Relaxed structures from a DFT study of O2 on S's site in free-standing monolayer GaS

They can include metastable forms and reference structures, such as a clean host or a free molecule. Learned potentials proposed many of the starting structures, and made any amorphous part.

A slab (Ga72O2S71, charge -2), relaxed in r2SCAN+rVV10:
145
Lattice="21.4627 0 0 -10.7314 18.5873 0 0 0 21" pbc="T T F"
S 17.778 1.999 7.979
S -1.786 5.29 7.975
S 0.019 2.055 8.144
S 1.774 5.243 8.102
S 8.869 17.527 8.108
S 10.721 2.061 8.25
S 14.293 2.065 8.239
S 12.516 5.164 8.236
S -3.585 8.275 8.238
S 14.305 8.264 8.236
S -1.79 11.374 8.241
S 1.792 11.365 8.24
S 3.574 14.451 8.241
S 1.775 17.549 8.242
S 3.564 2.054 8.256
S 7.141 2.06 8.275
S 5.352 5.146 8.266
S 8.934 5.16 8.256
S 16.117 5.151 8.28
S -0.003 8.28 8.254
S 3.586 8.261 8.251
S 7.151 8.259 8.259
S 10.726 8.264 8.255
S -5.368 11.371 8.25
S 5.37 11.357 8.266
S 8.943 11.364 8.26
S 12.518 11.368 8.258
S -7.157 14.471 8.276
S -3.582 14.465 8.265
S -0.002 14.458 8.256
S 7.159 14.45 8.254
S 10.739 14.477 8.268
S 5.348 17.548 8.255
S -8.941 17.573 8.261
S -5.388 17.567 8.303
S -1.798 17.554 8.265
Ga 19.614 3.134 8.818
Ga 14.299 0.002 9.313
Ga 17.914 0.039 9.261
Ga 16.165 3.041 9.29
Ga 8.929 3.089 9.332
Ga 12.519 3.095 9.314
Ga 1.765 3.184 9.336
Ga -3.494 6.165 9.29
Ga -0.021 6.151 9.258
Ga 3.518 6.165 9.305
Ga 7.131 6.184 9.329
Ga 10.728 6.191 9.321
Ga 14.313 6.193 9.309
Ga -5.364 9.296 9.314
Ga -1.795 9.302 9.312
Ga 1.793 9.293 9.314
Ga 5.356 9.287 9.337
Ga 8.936 9.298 9.331
Ga 12.523 9.299 9.321
Ga -7.153 12.409 9.333
Ga -3.576 12.397 9.327
Ga 0.003 12.387 9.321
Ga 3.575 12.393 9.325
Ga 7.155 12.403 9.338
Ga 10.73 12.417 9.331
Ga -1.792 15.491 9.335
Ga 1.793 15.489 9.322
Ga 5.369 15.486 9.316
Ga 8.941 15.555 9.309
Ga -0.004 18.583 9.327
Ga 10.646 18.571 9.337
Ga 3.518 0.036 9.408
Ga 5.32 3.074 9.357
Ga -8.945 15.54 9.36
Ga -5.372 15.506 9.354
Ga -3.595 18.584 9.354
O 19.104 3.428 10.499
Ga 14.328 0.004 11.745
Ga 17.98 0.066 11.737
Ga 0.263 0.433 11.72
Ga 1.548 2.648 11.719
Ga 16.168 3.04 11.73
Ga 12.528 3.092 11.747
Ga -0.01 6.077 11.734
Ga 3.466 6.065 11.749
Ga -3.491 6.161 11.73
Ga 14.315 6.192 11.739
Ga -5.356 9.289 11.747
Ga -1.781 9.274 11.744
Ga 1.795 9.269 11.745
Ga 5.39 15.496 11.747
Ga 5.323 3.059 11.799
Ga 8.942 3.082 11.767
Ga 7.124 6.181 11.764
Ga 10.728 6.19 11.758
Ga 5.344 9.264 11.772
Ga 8.933 9.299 11.767
Ga 12.523 9.299 11.759
Ga -7.141 12.4 11.768
Ga -3.563 12.38 11.765
Ga 0.013 12.376 11.76
Ga 3.582 12.388 11.763
Ga 7.168 12.425 11.773
Ga 10.728 12.425 11.766
Ga -8.931 15.546 11.801
Ga -5.356 15.49 11.791
Ga -1.777 15.483 11.773
Ga 1.809 15.486 11.76
Ga 9 15.65 11.752
Ga -3.573 18.579 11.79
Ga 0.017 18.581 11.765
Ga 3.546 0.02 11.854
Ga 19.618 3.13 12.199
O -0.291 2.231 12.458
S 16.125 5.147 12.744
S 10.747 2.063 12.832
S 14.311 2.07 12.806
S 1.711 4.976 12.775
S 5.336 5.156 12.822
S 8.937 5.161 12.829
S 12.526 5.162 12.824
S 0.01 8.214 12.766
S 3.553 8.196 12.808
S -3.579 8.255 12.805
S 7.151 8.253 12.84
S 10.73 8.261 12.828
S 14.313 8.256 12.824
S -5.356 11.347 12.833
S -1.772 11.341 12.832
S 1.798 11.341 12.832
S 5.371 11.355 12.831
S 8.947 11.365 12.841
S 12.519 11.364 12.83
S -3.554 14.437 12.847
S 0.021 14.444 12.831
S 3.597 14.456 12.832
S 7.198 14.509 12.81
S 10.723 14.485 12.826
S -1.76 17.544 12.847
S 1.812 17.549 12.833
S 5.41 17.568 12.77
S 9.063 17.714 12.779
S 3.611 2.061 12.923
S 7.179 2.06 12.851
S -7.137 14.438 12.854
S -8.924 17.531 12.92
S -5.326 17.532 12.871
S 17.778 2.004 13.024
S -1.789 5.286 13.025

A slab (Ga72O2S71, charge -2), relaxed in r2SCAN+rVV10:
145
Lattice="21.4627 0 0 -10.7314 18.5873 0 0 0 21" pbc="T T F"
S 17.862 2.588 7.59
S 0.147 2.027 8.266
S -1.71 5.359 8.44
S 16.07 5.247 8.521
S 14.39 1.95 8.629
S 3.607 2.08 8.621
S 1.825 5.197 8.596
S 12.553 5.159 8.619
S -3.57 8.337 8.611
S 0.031 8.327 8.635
S 14.277 8.347 8.628
S -5.377 17.56 8.631
S 7.178 2.068 8.657
S 10.78 2.052 8.655
S 5.395 5.173 8.658
S 8.966 5.163 8.667
S 3.597 8.273 8.699
S 7.169 8.268 8.705
S 10.738 8.271 8.689
S -5.385 11.41 8.668
S -1.791 11.392 8.668
S 1.79 11.357 8.701
S 5.376 11.362 8.743
S 8.935 11.37 8.72
S 12.483 11.421 8.692
S -0.017 14.439 8.696
S 3.548 14.389 8.731
S -7.19 14.492 8.68
S -3.593 14.474 8.673
S 10.665 14.526 8.714
S 5.293 17.385 8.657
S -1.802 17.549 8.661
S 1.741 17.482 8.662
S -9.001 17.575 8.652
S 8.77 17.697 8.714
Ga 19.605 3.081 8.826
S 7.149 14.465 8.775
Ga 16.634 2.298 9.512
Ga 17.838 6.158 9.542
Ga 21.348 0.146 9.633
Ga 1.718 3.086 9.581
Ga 0.009 6.231 9.65
Ga 14.402 6.211 9.633
Ga 3.545 0.008 9.681
Ga 7.141 -0.002 9.719
Ga 5.377 3.097 9.715
Ga 8.995 3.084 9.721
Ga 12.665 3.074 9.672
Ga 3.587 6.183 9.726
Ga 7.183 6.187 9.749
Ga 10.794 6.172 9.722
Ga -5.369 9.31 9.695
Ga -1.796 9.306 9.708
Ga 12.528 9.333 9.744
Ga -3.587 12.408 9.742
Ga -5.387 15.512 9.733
Ga -1.8 15.494 9.749
Ga 12.475 15.542 9.747
Ga 3.57 18.507 9.706
Ga 0.007 18.576 9.727
Ga 1.789 9.299 9.762
Ga 5.38 9.291 9.789
Ga 8.963 9.297 9.777
Ga -7.173 12.428 9.751
Ga -0.009 12.383 9.77
Ga 3.561 12.364 9.812
Ga 7.164 12.406 9.82
Ga 10.704 12.457 9.776
Ga 1.774 15.459 9.78
Ga 5.323 15.455 9.834
Ga 8.885 15.651 9.799
Ga 17.613 0.067 9.88
O 19.449 2.6 10.555
Ga 16.304 3.041 11.875
Ga 1.576 2.994 12.031
Ga 17.909 6.125 11.986
Ga 3.567 0.007 12.113
Ga -0.031 0.201 12.085
Ga 5.321 3.092 12.149
Ga 12.612 3.078 12.104
Ga -0.001 6.165 12.077
Ga 14.354 6.181 12.069
Ga -1.796 9.27 12.142
Ga 16.108 9.271 12.136
Ga 7.144 0 12.157
Ga 8.968 3.084 12.158
Ga 3.551 6.132 12.162
Ga 7.169 6.176 12.186
Ga 10.783 6.169 12.16
Ga 1.772 9.263 12.195
Ga 5.366 9.27 12.225
Ga 8.963 9.287 12.213
Ga 12.546 9.294 12.179
Ga -7.161 12.413 12.189
Ga -3.585 12.389 12.179
Ga -0.012 12.372 12.208
Ga 3.561 12.364 12.245
Ga 10.733 12.419 12.212
Ga -5.381 15.509 12.171
Ga -1.799 15.491 12.187
Ga 1.783 15.477 12.22
Ga -8.979 15.552 12.183
Ga 8.971 15.598 12.239
Ga 3.614 18.548 12.157
Ga 0.013 18.579 12.163
Ga 19.753 2.882 12.288
Ga 7.167 12.409 12.254
Ga 5.342 15.498 12.27
Ga 7.164 18.423 12.278
O 0.002 2.065 12.657
S 3.458 2.079 13.146
S 14.435 2.069 13.099
S -1.75 5.056 13.098
S 16.15 5.109 13.084
S 7.134 2.069 13.219
S 10.779 2.069 13.206
S 1.728 5.054 13.161
S 5.359 5.142 13.246
S 8.97 5.148 13.239
S 12.579 5.141 13.202
S -3.564 8.188 13.166
S -0.021 8.206 13.224
S 14.333 8.239 13.223
S -5.369 11.348 13.238
S -7.174 14.499 13.25
S -5.386 17.579 13.234
S -1.801 17.566 13.243
S -8.984 17.667 13.185
S 17.934 1.969 13.32
S 3.557 8.201 13.259
S 7.168 8.236 13.28
S 10.76 8.239 13.253
S -1.809 11.332 13.255
S 1.762 11.317 13.298
S 5.367 11.337 13.311
S 8.962 11.351 13.302
S 12.526 11.365 13.267
S -0.028 14.442 13.277
S 3.543 14.414 13.324
S -3.598 14.463 13.251
S 7.183 14.488 13.307
S 10.742 14.479 13.288
S 1.777 17.552 13.26
S 5.288 17.504 13.41
S 9.097 17.633 13.369

A slab (Ga72O2S71, charge -2), relaxed in HSE06:
145
Lattice="21.5908 0 0 -10.7954 18.6982 0 0 0 21" pbc="T T F"
S 17.966 2.657 7.58
S 0.135 2.042 8.27
S -1.716 5.41 8.427
S 16.168 5.313 8.495
S 14.472 1.948 8.62
S 3.626 2.091 8.617
S 1.834 5.227 8.597
S 12.629 5.187 8.617
S -3.589 8.404 8.603
S 0.032 8.384 8.633
S 14.359 8.408 8.622
S -9.055 17.681 8.646
S -5.41 17.665 8.631
S 7.219 2.079 8.657
S 10.842 2.06 8.654
S 5.426 5.202 8.659
S 9.019 5.191 8.666
S 3.617 8.321 8.699
S 7.21 8.314 8.705
S 10.802 8.319 8.687
S 1.799 11.425 8.703
S 5.405 11.425 8.744
S 8.988 11.434 8.721
S -5.418 11.485 8.666
S -1.802 11.466 8.669
S 12.556 11.489 8.691
S -0.019 14.525 8.698
S 3.565 14.468 8.733
S -7.233 14.58 8.678
S -3.616 14.563 8.673
S 10.729 14.607 8.713
S 5.316 17.47 8.653
S 1.75 17.582 8.666
S -1.814 17.653 8.663
S 8.824 17.786 8.709
Ga 19.718 3.124 8.822
S 7.187 14.543 8.773
Ga 16.739 2.295 9.484
Ga 17.945 6.211 9.519
Ga 21.472 0.139 9.617
Ga 1.728 3.102 9.569
Ga 0.008 6.277 9.639
Ga 14.491 6.257 9.612
Ga 3.564 0.008 9.671
Ga 5.406 3.113 9.706
Ga 9.048 3.1 9.712
Ga 12.743 3.086 9.658
Ga 3.607 6.219 9.717
Ga 7.225 6.22 9.741
Ga 10.86 6.206 9.711
Ga -5.402 9.371 9.682
Ga -1.806 9.369 9.699
Ga 12.602 9.391 9.734
Ga -7.217 12.504 9.742
Ga -3.61 12.485 9.734
Ga -5.421 15.606 9.724
Ga -1.812 15.586 9.743
Ga 12.547 15.635 9.735
Ga 3.594 18.61 9.696
Ga -3.612 18.696 9.712
Ga 0.006 18.685 9.72
Ga 5.411 9.342 9.782
Ga 9.017 9.348 9.768
Ga 1.799 9.355 9.756
Ga 3.58 12.433 9.806
Ga -0.01 12.459 9.764
Ga 7.205 12.474 9.812
Ga 10.768 12.528 9.767
Ga 1.782 15.547 9.775
Ga 5.35 15.535 9.828
Ga 8.935 15.733 9.787
Ga 17.712 0.045 9.862
O 19.561 2.668 10.554
Ga 16.4 3.048 11.871
Ga 1.582 3.01 12.042
Ga 18.017 6.164 11.989
Ga 3.583 0.008 12.128
Ga -0.035 0.204 12.093
Ga 12.691 3.091 12.115
Ga -0.004 6.204 12.091
Ga 14.443 6.218 12.072
Ga 16.203 9.326 12.147
Ga 7.184 -0.001 12.173
Ga 5.35 3.108 12.163
Ga 9.022 3.1 12.173
Ga 3.571 6.168 12.177
Ga 7.212 6.21 12.201
Ga 10.849 6.203 12.172
Ga -1.809 9.325 12.158
Ga 1.781 9.317 12.213
Ga 5.397 9.322 12.242
Ga 9.017 9.339 12.228
Ga 12.621 9.348 12.193
Ga -0.015 12.445 12.226
Ga -7.206 12.487 12.203
Ga -3.609 12.463 12.195
Ga 10.797 12.49 12.227
Ga -9.034 15.644 12.195
Ga -5.416 15.601 12.187
Ga -1.812 15.583 12.205
Ga 1.791 15.567 12.238
Ga 0.012 18.688 12.18
Ga 3.636 18.655 12.172
Ga 19.872 2.906 12.288
Ga 3.581 12.435 12.264
Ga 7.208 12.478 12.27
Ga 5.373 15.586 12.289
Ga 9.021 15.684 12.251
Ga 7.201 18.535 12.29
O -0.006 2.079 12.642
S 14.522 2.077 13.104
S -1.763 5.089 13.102
S 16.248 5.132 13.071
S 3.475 2.091 13.153
S 7.175 2.081 13.226
S 10.845 2.081 13.211
S 1.735 5.084 13.164
S 9.025 5.176 13.245
S 12.659 5.17 13.2
S -3.588 8.237 13.17
S -0.023 8.257 13.233
S 14.419 8.286 13.225
S -5.404 11.416 13.244
S -5.422 17.684 13.241
S -9.044 17.773 13.189
S 18.047 1.982 13.317
S 5.389 5.171 13.252
S 3.577 8.249 13.267
S 7.211 8.282 13.287
S 10.825 8.285 13.258
S -1.823 11.4 13.263
S 1.77 11.383 13.308
S 5.399 11.4 13.32
S 9.016 11.416 13.309
S 12.601 11.431 13.275
S -3.623 14.55 13.26
S -0.031 14.528 13.288
S 3.562 14.498 13.334
S -7.22 14.585 13.256
S 7.225 14.569 13.315
S 10.804 14.565 13.292
S -1.814 17.67 13.252
S 1.786 17.654 13.268
S 5.319 17.604 13.42
S 9.146 17.735 13.366

A slab (Ga72O2S71), relaxed in HSE06:
145
Lattice="21.5908 0 0 -10.7954 18.6982 0 0 0 21" pbc="T T F"
S 0.053 2.047 7.984
S 17.883 2.011 7.982
S -1.796 5.323 7.982
S 3.599 2.079 8.234
S 1.793 5.203 8.241
S -8.997 17.658 8.234
S -5.393 17.657 8.25
S 8.986 17.661 8.241
S 7.192 2.082 8.28
S 10.793 2.081 8.288
S 14.391 2.081 8.289
S 5.399 5.196 8.267
S 8.999 5.194 8.293
S 12.6 5.194 8.285
S 16.214 5.182 8.31
S -3.603 8.311 8.29
S 0.003 8.326 8.265
S 3.603 8.311 8.268
S 7.201 8.31 8.289
S 10.799 8.309 8.297
S 14.397 8.306 8.285
S -5.402 11.427 8.288
S -1.803 11.437 8.266
S 1.799 11.432 8.269
S 5.4 11.425 8.287
S 8.999 11.424 8.289
S 12.596 11.424 8.292
S -7.203 14.545 8.28
S -3.602 14.544 8.276
S -0.004 14.545 8.278
S 3.594 14.54 8.269
S 7.199 14.539 8.268
S 10.794 14.541 8.267
S 5.386 17.649 8.265
S -1.802 17.662 8.276
S 1.789 17.658 8.266
Ga 19.758 3.136 8.708
Ga -0.008 0.06 9.23
Ga 1.744 3.093 9.23
Ga 3.599 0 9.3
Ga 7.19 -0.001 9.335
Ga 10.793 -0.001 9.344
Ga 17.985 0.053 9.27
Ga 5.381 3.117 9.328
Ga 16.263 3.069 9.309
Ga -3.523 6.196 9.309
Ga -0.049 6.213 9.27
Ga 3.592 6.23 9.322
Ga 7.194 6.23 9.349
Ga 5.396 9.346 9.348
Ga -1.8 9.361 9.331
Ga 1.803 9.354 9.33
Ga -3.599 12.468 9.344
Ga -0.003 12.466 9.339
Ga 3.595 12.468 9.341
Ga 7.199 12.469 9.348
Ga 10.796 12.469 9.349
Ga -9.005 15.596 9.328
Ga -5.4 15.589 9.335
Ga -1.803 15.584 9.342
Ga 1.798 15.584 9.338
Ga 5.395 15.576 9.33
Ga 8.996 15.589 9.322
Ga 3.588 18.693 9.33
Ga 8.992 3.114 9.353
Ga 12.597 3.117 9.353
Ga 10.803 6.229 9.358
Ga 14.401 6.229 9.351
Ga -5.397 9.347 9.353
Ga 8.998 9.348 9.358
Ga 12.602 9.345 9.358
Ga -7.197 12.471 9.353
O 19.531 3.266 10.454
Ga -0.007 0.218 11.697
Ga 1.607 3.013 11.697
Ga 3.585 0.008 11.759
Ga 7.18 0.002 11.797
Ga 10.795 0 11.806
Ga 14.396 -0.001 11.788
Ga 18 0.055 11.752
Ga 5.333 3.115 11.789
Ga 8.98 3.112 11.815
Ga 12.612 3.115 11.812
Ga 16.312 3.068 11.786
Ga -3.497 6.154 11.786
Ga -0.044 6.2 11.752
Ga 3.57 6.191 11.781
Ga 7.185 6.225 11.812
Ga 10.803 6.226 11.821
Ga 14.412 6.222 11.806
Ga -5.388 9.335 11.812
Ga -1.797 9.348 11.788
Ga 1.801 9.343 11.787
Ga 5.388 9.336 11.811
Ga 8.996 9.349 11.819
Ga 12.605 9.346 11.821
Ga -7.202 12.482 11.815
Ga -3.599 12.466 11.807
Ga -0.002 12.462 11.801
Ga 3.596 12.467 11.803
Ga 7.204 12.48 11.811
Ga 10.796 12.48 11.811
Ga -9.027 15.639 11.789
Ga -5.408 15.596 11.797
Ga -1.806 15.586 11.804
Ga 1.801 15.586 11.801
Ga 5.404 15.583 11.787
Ga 9.018 15.627 11.781
Ga -1.661 3.037 12.161
O -0.009 2.083 12.294
S 3.473 2.083 12.8
S 14.443 2.079 12.836
S 1.734 5.098 12.773
S 16.246 5.164 12.811
S -3.575 8.267 12.836
S 0.004 8.283 12.822
S 5.424 17.67 12.822
S -9.063 17.765 12.8
S 9.047 17.764 12.774
S 7.148 2.081 12.857
S 10.796 2.078 12.871
S 5.369 5.182 12.865
S 8.989 5.191 12.878
S 12.612 5.189 12.883
S 3.579 8.273 12.856
S 7.191 8.304 12.877
S 10.799 8.309 12.882
S 14.407 8.297 12.883
S -5.398 11.427 12.871
S -1.799 11.421 12.869
S 1.799 11.418 12.864
S 5.398 11.427 12.866
S 8.998 11.435 12.877
S 12.594 11.434 12.878
S -0.001 14.544 12.863
S 3.606 14.548 12.864
S -7.224 14.584 12.857
S -3.61 14.55 12.866
S 7.219 14.579 12.856
S 10.792 14.574 12.864
S -5.425 17.675 12.857
S -1.811 17.666 12.866
S 1.804 17.662 12.869
S 18.033 2.014 13.018
S -1.724 5.191 13.018

A slab (Ga72O2S71, charge -1, net moment 1 μB), relaxed in HSE06:
145
Lattice="21.5908 0 0 -10.7954 18.6982 0 0 0 21" pbc="T T F"
S 17.89 2.016 7.981
S -1.796 5.314 7.981
S 0.048 2.049 8.055
S 3.603 2.066 8.226
S 1.784 5.228 8.17
S -1.799 11.437 8.249
S 1.804 11.43 8.249
S 3.598 14.538 8.248
S 5.386 17.65 8.25
S -8.984 17.661 8.226
S 1.791 17.654 8.249
S 8.958 17.656 8.169
S 7.193 2.076 8.273
S 10.794 2.075 8.265
S 14.39 2.078 8.263
S 5.395 5.185 8.254
S 8.997 5.191 8.27
S 12.599 5.192 8.257
S 16.214 5.182 8.288
S -3.6 8.314 8.263
S 0.003 8.325 8.25
S 3.606 8.305 8.254
S 7.2 8.307 8.268
S 10.798 8.309 8.272
S 14.397 8.307 8.257
S -5.397 11.429 8.265
S 5.404 11.423 8.268
S 9.001 11.426 8.268
S 12.598 11.428 8.27
S -7.197 14.547 8.273
S -3.598 14.544 8.264
S 0.001 14.543 8.261
S 7.205 14.539 8.253
S 10.802 14.549 8.254
S -5.396 17.658 8.264
S -1.8 17.658 8.264
Ga 19.758 3.136 8.762
Ga 3.577 0.013 9.328
Ga 18.001 0.046 9.254
Ga 21.574 0.014 9.263
Ga 1.779 3.123 9.264
Ga 5.369 3.106 9.329
Ga 8.992 3.109 9.335
Ga 12.599 3.113 9.327
Ga 16.264 3.067 9.294
Ga -3.52 6.196 9.294
Ga -0.035 6.202 9.254
Ga 3.566 6.206 9.298
Ga 7.186 6.223 9.328
Ga 10.801 6.226 9.331
Ga 14.403 6.228 9.323
Ga -5.393 9.347 9.327
Ga 1.805 9.348 9.312
Ga 5.394 9.341 9.331
Ga 8.997 9.349 9.334
Ga 12.603 9.348 9.331
Ga -1.798 9.356 9.313
Ga -7.192 12.473 9.335
Ga -3.594 12.467 9.327
Ga 0.003 12.462 9.32
Ga 3.599 12.465 9.322
Ga 7.202 12.473 9.33
Ga 10.798 12.48 9.328
Ga -9.002 15.612 9.329
Ga -5.397 15.59 9.333
Ga -1.799 15.582 9.329
Ga 1.804 15.581 9.32
Ga 5.402 15.578 9.311
Ga 9.003 15.623 9.298
Ga -3.605 18.693 9.333
Ga 0 18.694 9.327
Ga 3.593 18.693 9.312
O 19.426 3.33 10.488
Ga 18.032 0.061 11.743
Ga 0.091 0.281 11.707
Ga 1.6 2.898 11.708
Ga -0.034 6.168 11.743
Ga 3.572 0.015 11.788
Ga 14.407 -0.001 11.769
Ga 5.341 3.097 11.791
Ga 8.99 3.103 11.795
Ga 12.611 3.11 11.785
Ga 16.299 3.063 11.765
Ga 3.535 6.149 11.759
Ga -3.499 6.168 11.765
Ga 7.177 6.219 11.789
Ga 10.802 6.224 11.793
Ga 14.411 6.223 11.777
Ga -5.383 9.338 11.785
Ga -1.792 9.338 11.769
Ga 1.806 9.333 11.767
Ga 5.385 9.327 11.792
Ga 8.995 9.35 11.795
Ga 12.605 9.348 11.793
Ga -7.188 12.477 11.795
Ga -3.59 12.461 11.789
Ga 0.008 12.455 11.782
Ga 3.603 12.463 11.783
Ga 7.21 12.488 11.791
Ga 10.798 12.489 11.789
Ga -9.007 15.64 11.791
Ga -5.397 15.588 11.793
Ga -1.795 15.579 11.79
Ga 1.813 15.58 11.782
Ga 5.416 15.585 11.767
Ga 9.038 15.68 11.758
Ga -3.604 18.694 11.793
Ga 0.008 18.694 11.789
Ga -1.715 3.068 12.193
O -0.096 2.134 12.369
S 3.535 2.08 12.839
S 7.183 2.075 12.85
S 14.427 2.078 12.819
S 1.728 5.06 12.766
S 5.368 5.182 12.84
S 16.236 5.169 12.782
S -3.583 8.281 12.819
S 0.01 8.275 12.798
S 3.58 8.259 12.828
S -1.789 11.415 12.849
S 1.807 11.413 12.844
S 5.404 11.424 12.844
S 0.012 14.537 12.845
S 3.615 14.544 12.844
S 7.232 14.585 12.827
S 10.79 14.575 12.84
S -9.03 17.712 12.84
S 1.815 17.656 12.848
S 5.434 17.669 12.798
S 9.077 17.789 12.765
S 10.805 2.074 12.852
S 8.991 5.19 12.851
S 12.61 5.189 12.853
S 7.194 8.301 12.854
S 10.8 8.308 12.854
S 14.406 8.3 12.853
S -5.39 11.42 12.853
S 9.003 11.434 12.854
S 12.596 11.433 12.851
S -3.592 14.539 12.854
S -7.201 14.556 12.85
S -5.399 17.66 12.854
S -1.792 17.656 12.854
S 17.972 2.015 13.019
S -1.755 5.244 13.019

A slab (Ga72O2S71, charge -2), relaxed in HSE06:
145
Lattice="21.5908 0 0 -10.7954 18.6982 0 0 0 21" pbc="T T F"
S 17.888 2.008 7.979
S -1.791 5.322 7.976
S 1.79 5.272 8.11
S 8.926 17.629 8.113
S 0.017 2.07 8.151
S 10.787 2.071 8.247
S 14.38 2.073 8.232
S 12.593 5.193 8.233
S -3.602 8.325 8.234
S 0.001 8.331 8.25
S 14.394 8.313 8.233
S -5.396 11.438 8.248
S -1.798 11.442 8.24
S 1.806 11.431 8.24
S 3.598 14.535 8.239
S 5.381 17.649 8.249
S 1.787 17.651 8.239
S 3.591 2.063 8.258
S 7.187 2.071 8.277
S 5.387 5.175 8.272
S 8.99 5.189 8.256
S 16.217 5.181 8.273
S 3.61 8.309 8.254
S 7.196 8.306 8.26
S 10.793 8.312 8.254
S 5.405 11.422 8.264
S 9 11.43 8.26
S 12.596 11.435 8.257
S 0.001 14.543 8.255
S 7.204 14.534 8.253
S -7.196 14.556 8.278
S -3.6 14.551 8.264
S 10.807 14.562 8.271
S -8.987 17.674 8.261
S -5.418 17.672 8.31
S -1.807 17.657 8.264
Ga 19.73 3.154 8.814
Ga 14.387 -0.001 9.3
Ga 18.019 0.033 9.253
Ga 8.986 3.105 9.324
Ga 12.597 3.109 9.301
Ga 16.261 3.059 9.276
Ga 1.78 3.2 9.331
Ga -3.513 6.202 9.278
Ga -0.015 6.194 9.253
Ga 3.545 6.203 9.303
Ga 7.177 6.219 9.323
Ga 10.795 6.226 9.31
Ga 14.403 6.228 9.296
Ga 1.806 9.347 9.307
Ga 5.392 9.341 9.329
Ga -5.391 9.351 9.302
Ga -1.801 9.356 9.301
Ga 8.992 9.351 9.322
Ga 12.601 9.353 9.311
Ga -7.192 12.481 9.325
Ga -3.594 12.472 9.318
Ga 0.006 12.461 9.312
Ga 3.6 12.465 9.316
Ga 7.201 12.475 9.329
Ga 10.797 12.489 9.323
Ga -5.401 15.597 9.349
Ga -1.8 15.582 9.326
Ga 1.806 15.579 9.311
Ga 5.403 15.577 9.306
Ga 8.996 15.643 9.303
Ga -3.613 18.693 9.349
Ga -0.003 18.692 9.317
Ga 10.716 18.677 9.331
Ga 3.538 0.036 9.409
Ga 5.355 3.089 9.355
Ga -8.994 15.632 9.355
O 19.223 3.451 10.493
Ga 0.279 0.437 11.736
Ga 1.564 2.652 11.737
Ga 16.266 3.059 11.74
Ga -3.511 6.197 11.742
Ga 14.404 6.227 11.75
Ga 14.417 0.001 11.756
Ga 18.087 0.057 11.753
Ga 5.363 3.074 11.822
Ga 9.001 3.099 11.783
Ga 12.607 3.107 11.758
Ga -0.003 6.121 11.754
Ga 3.49 6.101 11.77
Ga 7.17 6.217 11.781
Ga 10.795 6.225 11.772
Ga -5.384 9.343 11.76
Ga -1.788 9.329 11.758
Ga 1.808 9.323 11.762
Ga 5.379 9.319 11.789
Ga 8.989 9.353 11.782
Ga 12.601 9.353 11.772
Ga 0.016 12.449 11.774
Ga -7.18 12.47 11.784
Ga -3.581 12.455 11.78
Ga 3.606 12.461 11.778
Ga 7.213 12.497 11.788
Ga 10.795 12.496 11.782
Ga -8.978 15.634 11.822
Ga -5.385 15.583 11.809
Ga -1.784 15.574 11.788
Ga 1.822 15.576 11.773
Ga 5.424 15.587 11.762
Ga 9.055 15.739 11.771
Ga -3.593 18.687 11.809
Ga 0.018 18.689 11.779
Ga 3.554 0.027 11.88
Ga 19.736 3.148 12.189
O -0.302 2.249 12.439
S 16.222 5.177 12.749
S 10.817 2.073 12.838
S 14.4 2.079 12.809
S 1.725 5.013 12.787
S 5.374 5.187 12.832
S 8.996 5.191 12.837
S 12.605 5.19 12.826
S 3.578 8.247 12.816
S -3.597 8.304 12.81
S 0.012 8.268 12.779
S 7.197 8.302 12.848
S 10.798 8.308 12.834
S 14.401 8.303 12.827
S -5.383 11.411 12.839
S -1.78 11.409 12.837
S 1.812 11.409 12.838
S 5.405 11.422 12.838
S 9.003 11.431 12.848
S 12.597 11.429 12.837
S 0.024 14.529 12.838
S 3.619 14.541 12.838
S 7.241 14.592 12.817
S 10.789 14.567 12.834
S 1.824 17.652 12.836
S 5.44 17.67 12.778
S 9.114 17.813 12.787
S 3.649 2.074 12.947
S 7.232 2.07 12.862
S -7.173 14.518 12.863
S -3.571 14.522 12.856
S -8.971 17.621 12.944
S -5.359 17.637 12.878
S -1.767 17.646 12.855
S 17.89 2.016 13.019
S -1.797 5.313 13.024
